Relaxed structures from a DFT study of a neutral Te atom on Si's site in H-covered Si(001)-2×1

They can include metastable forms and reference structures, such as a clean host or a free molecule. Learned potentials proposed many of the starting structures, and made any amorphous part.

A slab (H48Si223Te), relaxed in r2SCAN+rVV10 with the first 64 atoms held:
272
Lattice="15.3748 0 0 0 15.3748 0 0 0 32.5" pbc="T T F"
H 1.133 1.922 6
H 2.711 1.922 6
H 4.977 1.922 6
H 6.554 1.922 6
H 8.82 1.922 6
H 10.398 1.922 6
H 12.664 1.922 6
H 14.242 1.922 6
H 1.133 5.766 6
H 2.711 5.766 6
H 4.977 5.766 6
H 6.554 5.766 6
H 8.82 5.766 6
H 10.398 5.766 6
H 12.664 5.766 6
H 14.242 5.766 6
H 1.133 9.609 6
H 2.711 9.609 6
H 4.977 9.609 6
H 6.554 9.609 6
H 8.82 9.609 6
H 10.398 9.609 6
H 12.664 9.609 6
H 14.242 9.609 6
H 1.133 13.453 6
H 2.711 13.453 6
H 4.977 13.453 6
H 6.554 13.453 6
H 8.82 13.453 6
H 10.398 13.453 6
H 12.664 13.453 6
H 14.242 13.453 6
Si 0 1.922 6.968
Si 3.844 1.922 6.968
Si 7.687 1.922 6.968
Si 11.531 1.922 6.968
Si 0 5.766 6.968
Si 3.844 5.766 6.968
Si 7.687 5.766 6.968
Si 11.531 5.766 6.968
Si 0 9.609 6.968
Si 3.844 9.609 6.968
Si 7.687 9.609 6.968
Si 11.531 9.609 6.968
Si 0 13.453 6.968
Si 3.844 13.453 6.968
Si 7.687 13.453 6.968
Si 11.531 13.453 6.968
Si 0 0 8.327
Si 3.844 0 8.327
Si 7.687 0 8.327
Si 11.531 0 8.327
Si 0 3.844 8.327
Si 3.844 3.844 8.327
Si 7.687 3.844 8.327
Si 11.531 3.844 8.327
Si 0 7.687 8.327
Si 3.844 7.687 8.327
Si 7.687 7.687 8.327
Si 11.531 7.687 8.327
Si 0 11.531 8.327
Si 3.844 11.531 8.327
Si 7.687 11.531 8.327
Si 11.531 11.531 8.327
Si 1.923 -0.001 9.683
Si 5.765 0.001 9.691
Si 9.611 -0.001 9.685
Si 13.453 0 9.69
Si 1.922 3.842 9.683
Si 5.761 3.83 9.681
Si 9.613 3.829 9.677
Si 13.454 3.841 9.691
Si 1.923 7.688 9.686
Si 5.764 7.689 9.684
Si 9.61 7.686 9.682
Si 13.453 7.686 9.694
Si 1.922 11.534 9.682
Si 5.761 11.548 9.678
Si 9.613 11.544 9.677
Si 13.453 11.53 9.692
Si 1.924 1.92 11.042
Si 9.617 1.918 11.049
Si 1.916 5.763 11.041
Si 5.726 5.756 11.025
Si 9.647 5.754 11.016
Si 1.914 9.612 11.04
Si 5.721 9.624 11.019
Si 9.643 9.619 11.019
Si 1.924 13.454 11.043
Si 9.615 13.455 11.049
Si 5.768 1.92 11.061
Si 13.457 1.92 11.055
Si 13.459 5.763 11.055
Si 13.456 9.608 11.056
Si 5.767 13.456 11.06
Si 13.457 13.453 11.055
Si 7.688 5.531 12.247
Si 7.678 9.849 12.241
Si 0.011 1.921 12.411
Si 3.838 1.918 12.411
Si 7.7 1.908 12.412
Si 11.533 1.918 12.414
Si 0.01 5.764 12.414
Si 3.825 5.757 12.411
Si 11.534 5.76 12.414
Si 0.007 9.609 12.414
Si 3.825 9.618 12.409
Si 11.534 9.611 12.417
Si 0.011 13.452 12.411
Si 3.837 13.456 12.411
Si 7.699 13.467 12.412
Si 11.531 13.454 12.414
Si 0.017 -0.001 13.774
Si 3.838 0 13.777
Si 7.707 0 13.785
Si 0.016 3.841 13.773
Si 3.833 3.837 13.775
Si 7.707 3.799 13.798
Si 11.531 3.838 13.778
Si 0.024 7.686 13.772
Si 3.794 7.688 13.752
Te 7.736 7.69 13.794
Si 11.582 7.684 13.765
Si 0.016 11.532 13.772
Si 3.834 11.537 13.775
Si 11.53 11.534 13.778
Si 7.704 11.576 13.797
Si 11.529 15.373 13.778
Si 5.77 0 15.116
Si 5.766 3.833 15.116
Si 13.465 3.839 15.117
Si 13.481 7.686 15.123
Si 5.766 11.539 15.118
Si 13.464 11.531 15.117
Si 13.461 15.373 15.116
Si 1.928 -0.001 15.16
Si 1.925 3.84 15.161
Si 9.623 3.834 15.17
Si 1.921 7.687 15.167
Si 1.924 11.534 15.16
Si 9.622 11.537 15.167
Si 9.622 15.371 15.165
Si 5.541 7.69 15.277
Si 9.938 7.679 15.404
Si 1.93 1.919 16.533
Si 5.774 1.917 16.473
Si 9.625 1.914 16.54
Si 13.464 1.918 16.469
Si 5.769 5.726 16.501
Si 1.933 5.761 16.532
Si 13.464 5.76 16.469
Si 1.932 9.613 16.531
Si 5.766 9.65 16.504
Si 13.463 9.611 16.468
Si 1.929 13.454 16.532
Si 5.772 13.457 16.474
Si 9.622 13.455 16.538
Si 13.463 13.452 16.469
Si 9.645 5.711 16.589
Si 9.643 9.653 16.585
Si 3.885 1.919 17.865
Si 7.665 1.92 17.862
Si 11.582 1.917 17.868
Si 15.35 1.919 17.863
Si 11.6 5.745 17.891
Si 3.876 5.754 17.879
Si 7.668 5.756 17.874
Si 15.353 5.759 17.862
Si 3.874 9.619 17.88
Si 7.666 9.613 17.873
Si 11.598 9.625 17.889
Si 15.351 9.612 17.862
Si 3.883 13.455 17.864
Si 7.664 13.45 17.861
Si 11.58 13.453 17.868
Si 15.35 13.451 17.863
Si 3.902 -0.001 19.226
Si 3.899 3.831 19.238
Si 7.655 3.834 19.232
Si 11.613 3.825 19.249
Si 15.339 3.838 19.227
Si 3.906 7.686 19.225
Si 7.654 7.685 19.227
Si 11.595 7.686 19.225
Si 15.337 7.685 19.22
Si 3.897 11.542 19.238
Si 7.651 11.535 19.23
Si 11.608 11.545 19.248
Si 15.338 11.532 19.227
Si 7.651 15.372 19.224
Si 11.595 15.373 19.228
Si 15.338 15.373 19.226
Si 1.93 3.835 20.493
Si 9.629 3.837 20.487
Si 1.933 7.685 20.481
Si 9.626 7.685 20.485
Si 1.928 11.536 20.494
Si 9.625 11.533 20.487
Si 1.932 15.373 20.487
Si 9.622 15.372 20.483
Si 5.778 -0.002 20.68
Si 5.78 3.838 20.686
Si 13.479 3.83 20.701
Si 5.779 7.685 20.682
Si 13.467 7.685 20.684
Si 5.778 11.533 20.685
Si 13.477 11.539 20.7
Si 13.468 15.372 20.688
Si 1.931 1.915 21.816
Si 9.625 1.916 21.809
Si 1.934 5.764 21.805
Si 9.625 5.762 21.804
Si 1.934 9.607 21.805
Si 9.623 9.608 21.804
Si 1.931 13.456 21.816
Si 9.623 13.454 21.808
Si 5.78 1.917 22.081
Si 13.475 1.912 22.095
Si 5.781 5.762 22.078
Si 13.47 5.763 22.082
Si 5.78 9.608 22.077
Si 13.47 9.607 22.082
Si 5.779 13.453 22.08
Si 13.475 13.457 22.094
Si 0.131 1.913 23.328
Si 3.746 1.918 23.311
Si 7.815 1.918 23.31
Si 11.433 1.916 23.313
Si 0.129 5.764 23.312
Si 3.745 5.763 23.305
Si 7.816 5.762 23.305
Si 11.433 5.762 23.307
Si 0.129 9.607 23.312
Si 3.746 9.606 23.305
Si 7.814 9.608 23.306
Si 11.432 9.607 23.306
Si 0.13 13.458 23.328
Si 3.746 13.452 23.31
Si 7.814 13.454 23.31
Si 11.432 13.452 23.311
Si 0.737 3.844 24.534
Si 3.142 3.842 24.528
Si 8.421 3.841 24.527
Si 10.826 3.841 24.528
Si 0.737 7.685 24.532
Si 3.143 7.685 24.527
Si 8.42 7.685 24.525
Si 10.825 7.685 24.526
Si 0.738 11.527 24.533
Si 3.143 11.528 24.528
Si 8.419 11.529 24.527
Si 10.825 11.528 24.528
Si 3.15 15.372 24.538
Si 8.419 15.373 24.534
Si 10.825 15.371 24.535
Si 0.745 15.372 24.553
H 3.7 -0.001 25.926
H 7.879 -0.001 25.926
H 3.684 3.846 25.919
H 7.882 3.843 25.92
H 11.363 3.844 25.922
H 0.204 3.851 25.929
H 0.202 7.686 25.926
H 3.685 7.684 25.918
H 7.881 7.685 25.918
H 11.363 7.686 25.919
H 0.204 11.521 25.928
H 3.684 11.524 25.919
H 7.88 11.528 25.92
H 11.362 11.526 25.921
H 0.212 15.371 25.947
H 11.363 15.37 25.928

A slab (H47Si223Te, net moment 0.7 μB), relaxed in r2SCAN+rVV10 with the first 64 atoms held:
271
Lattice="15.3748 0 0 0 15.3748 0 0 0 32.5" pbc="T T F"
H 1.133 1.922 6
H 2.711 1.922 6
H 4.977 1.922 6
H 6.554 1.922 6
H 8.82 1.922 6
H 10.398 1.922 6
H 12.664 1.922 6
H 14.242 1.922 6
H 1.133 5.766 6
H 2.711 5.766 6
H 4.977 5.766 6
H 6.554 5.766 6
H 8.82 5.766 6
H 10.398 5.766 6
H 12.664 5.766 6
H 14.242 5.766 6
H 1.133 9.609 6
H 2.711 9.609 6
H 4.977 9.609 6
H 6.554 9.609 6
H 8.82 9.609 6
H 10.398 9.609 6
H 12.664 9.609 6
H 14.242 9.609 6
H 1.133 13.453 6
H 2.711 13.453 6
H 4.977 13.453 6
H 6.554 13.453 6
H 8.82 13.453 6
H 10.398 13.453 6
H 12.664 13.453 6
H 14.242 13.453 6
Si 0 1.922 6.968
Si 3.844 1.922 6.968
Si 7.687 1.922 6.968
Si 11.531 1.922 6.968
Si 0 5.766 6.968
Si 3.844 5.766 6.968
Si 7.687 5.766 6.968
Si 11.531 5.766 6.968
Si 0 9.609 6.968
Si 3.844 9.609 6.968
Si 7.687 9.609 6.968
Si 11.531 9.609 6.968
Si 0 13.453 6.968
Si 3.844 13.453 6.968
Si 7.687 13.453 6.968
Si 11.531 13.453 6.968
Si 0 0 8.327
Si 3.844 0 8.327
Si 7.687 0 8.327
Si 11.531 0 8.327
Si 0 3.844 8.327
Si 3.844 3.844 8.327
Si 7.687 3.844 8.327
Si 11.531 3.844 8.327
Si 0 7.687 8.327
Si 3.844 7.687 8.327
Si 7.687 7.687 8.327
Si 11.531 7.687 8.327
Si 0 11.531 8.327
Si 3.844 11.531 8.327
Si 7.687 11.531 8.327
Si 11.531 11.531 8.327
Si 1.922 0 9.681
Si 5.766 0 9.687
Si 9.609 0 9.681
Si 13.453 0 9.687
Si 1.922 3.843 9.681
Si 5.766 3.844 9.687
Si 9.609 3.843 9.681
Si 13.453 3.844 9.687
Si 1.922 7.687 9.681
Si 5.765 7.687 9.687
Si 9.609 7.687 9.681
Si 13.453 7.687 9.687
Si 1.922 11.531 9.681
Si 5.766 11.531 9.687
Si 9.609 11.531 9.681
Si 13.453 11.531 9.687
Si 1.922 1.922 11.037
Si 5.766 1.922 11.048
Si 9.609 1.922 11.038
Si 13.453 1.922 11.048
Si 1.922 5.765 11.037
Si 5.766 5.765 11.048
Si 9.609 5.765 11.038
Si 13.453 5.765 11.048
Si 1.922 9.609 11.037
Si 5.765 9.609 11.048
Si 9.609 9.609 11.037
Si 13.453 9.609 11.049
Si 1.922 13.453 11.037
Si 5.766 13.453 11.049
Si 9.609 13.453 11.038
Si 13.453 13.453 11.049
Si 0.006 1.923 12.4
Si 3.837 1.921 12.402
Si 7.694 1.921 12.402
Si 11.525 1.921 12.402
Si 0.007 5.766 12.401
Si 3.837 5.765 12.402
Si 7.694 5.765 12.402
Si 11.525 5.764 12.402
Si 0.007 9.61 12.401
Si 3.837 9.609 12.402
Si 7.694 9.609 12.402
Si 11.525 9.609 12.402
Si 0.007 13.454 12.401
Si 3.837 13.453 12.402
Si 7.694 13.453 12.402
Si 11.524 13.452 12.402
Si 0.011 0.002 13.758
Si 3.833 0 13.762
Si 7.698 0 13.761
Si 11.521 -0.001 13.761
Si 0.011 3.844 13.759
Si 3.833 3.843 13.761
Si 7.698 3.843 13.761
Si 11.521 3.843 13.761
Si 0.011 7.688 13.759
Si 3.832 7.687 13.761
Si 7.698 7.687 13.76
Si 11.521 7.686 13.76
Si 0.011 11.532 13.759
Si 3.833 11.531 13.761
Si 7.698 11.531 13.761
Si 11.521 11.53 13.761
Si 1.921 0.002 15.141
Si 5.765 -0.001 15.099
Si 9.609 -0.001 15.143
Si 13.454 -0.001 15.097
Si 1.921 3.843 15.142
Si 5.766 3.842 15.098
Si 9.609 3.842 15.142
Si 13.455 3.842 15.097
Si 1.922 7.688 15.142
Si 5.765 7.687 15.097
Si 9.61 7.686 15.141
Si 13.453 7.686 15.097
Si 1.92 11.532 15.142
Si 5.766 11.532 15.098
Si 9.609 11.531 15.142
Si 13.454 11.531 15.097
Si 5.766 1.921 16.449
Si 13.456 1.92 16.447
Si 5.764 5.765 16.447
Si 13.455 5.764 16.447
Si 5.764 9.609 16.447
Si 13.456 9.609 16.446
Si 5.765 13.452 16.449
Si 13.455 13.453 16.448
Si 1.923 1.922 16.512
Si 9.61 1.921 16.512
Si 1.921 5.766 16.51
Si 9.61 5.765 16.51
Si 1.921 9.61 16.511
Si 9.609 9.608 16.509
Si 1.921 13.455 16.509
Si 9.609 13.452 16.512
Si 3.879 1.922 17.839
Si 7.653 1.918 17.839
Si 11.568 1.917 17.835
Si 15.342 1.918 17.84
Si 3.876 5.767 17.838
Si 7.654 5.761 17.836
Si 11.565 5.763 17.835
Si 15.343 5.762 17.839
Si 3.877 9.613 17.837
Si 7.652 9.61 17.835
Si 11.567 9.612 17.833
Si 15.341 9.608 17.84
Si 3.874 13.458 17.836
Si 7.654 13.451 17.84
Si 11.565 13.456 17.836
Si 15.343 13.451 17.839
Si 3.889 0.002 19.199
Si 11.582 0 19.199
Si 3.89 3.847 19.199
Si 7.638 3.841 19.198
Si 11.587 3.839 19.192
Si 15.33 3.84 19.198
Si 3.885 7.691 19.194
Si 7.636 7.685 19.191
Si 11.588 7.688 19.187
Si 15.329 7.685 19.198
Si 3.888 11.536 19.195
Si 7.637 11.527 19.198
Si 11.584 11.532 19.193
Si 15.329 11.529 19.199
Si 7.638 15.372 19.202
Si 15.328 15.372 19.2
Si 9.613 3.825 20.448
Si 9.614 7.685 20.436
Si 1.922 -0.001 20.461
Si 1.922 3.842 20.462
Si 1.922 7.687 20.462
Si 1.921 11.534 20.461
Si 9.61 11.539 20.451
Si 9.612 15.372 20.457
Si 5.76 7.69 20.645
Si 5.76 0 20.654
Si 5.769 3.835 20.656
Si 13.458 3.832 20.651
Si 13.451 7.687 20.652
Si 5.766 11.538 20.65
Si 13.455 11.534 20.652
Si 13.453 15.373 20.656
Si 9.638 5.763 21.744
Si 1.92 1.92 21.784
Si 9.613 1.915 21.785
Si 1.921 5.765 21.782
Si 1.919 9.61 21.781
Si 9.629 9.605 21.754
Si 1.921 13.454 21.783
Si 9.611 13.452 21.78
Si 5.734 5.771 22.04
Si 13.469 5.76 22.041
Si 5.729 9.609 22.036
Si 13.465 9.609 22.044
Si 5.758 1.918 22.055
Si 13.457 1.917 22.055
Si 5.757 13.455 22.053
Si 13.456 13.452 22.056
Si 7.811 5.652 23.189
Si 7.794 9.722 23.194
Si 0.113 1.921 23.289
Si 3.728 1.917 23.288
Si 7.795 1.904 23.276
Si 11.424 1.906 23.285
Si 11.424 5.718 23.264
Si 0.116 5.763 23.29
Si 3.719 5.763 23.299
Si 0.114 9.613 23.291
Si 3.718 9.61 23.297
Si 11.422 9.643 23.269
Si 0.114 13.455 23.287
Si 3.727 13.455 23.288
Si 7.796 13.466 23.271
Si 11.418 13.456 23.282
Si 0.718 0 24.511
Si 0.717 3.841 24.511
Si 3.122 3.836 24.513
Si 8.411 3.808 24.507
Si 10.811 3.82 24.512
Si 0.712 7.688 24.509
Si 3.118 7.686 24.516
Si 10.938 7.675 24.454
Si 0.717 11.536 24.51
Si 3.122 11.536 24.513
Si 10.804 11.546 24.511
Si 8.403 11.566 24.508
Si 3.123 15.373 24.512
Si 8.408 15.37 24.51
Si 10.81 15.366 24.51
Te 8.313 7.667 24.789
H 0.179 -0.001 25.903
H 0.178 3.847 25.904
H 3.661 3.839 25.907
H 7.833 3.88 25.882
H 11.35 3.852 25.904
H 0.173 7.689 25.902
H 3.657 7.685 25.909
H 11.387 7.678 25.877
H 0.178 11.533 25.903
H 3.661 11.53 25.906
H 7.828 11.504 25.885
H 11.342 11.519 25.904
H 3.663 15.373 25.904
H 7.862 15.37 25.9
H 11.351 15.366 25.902
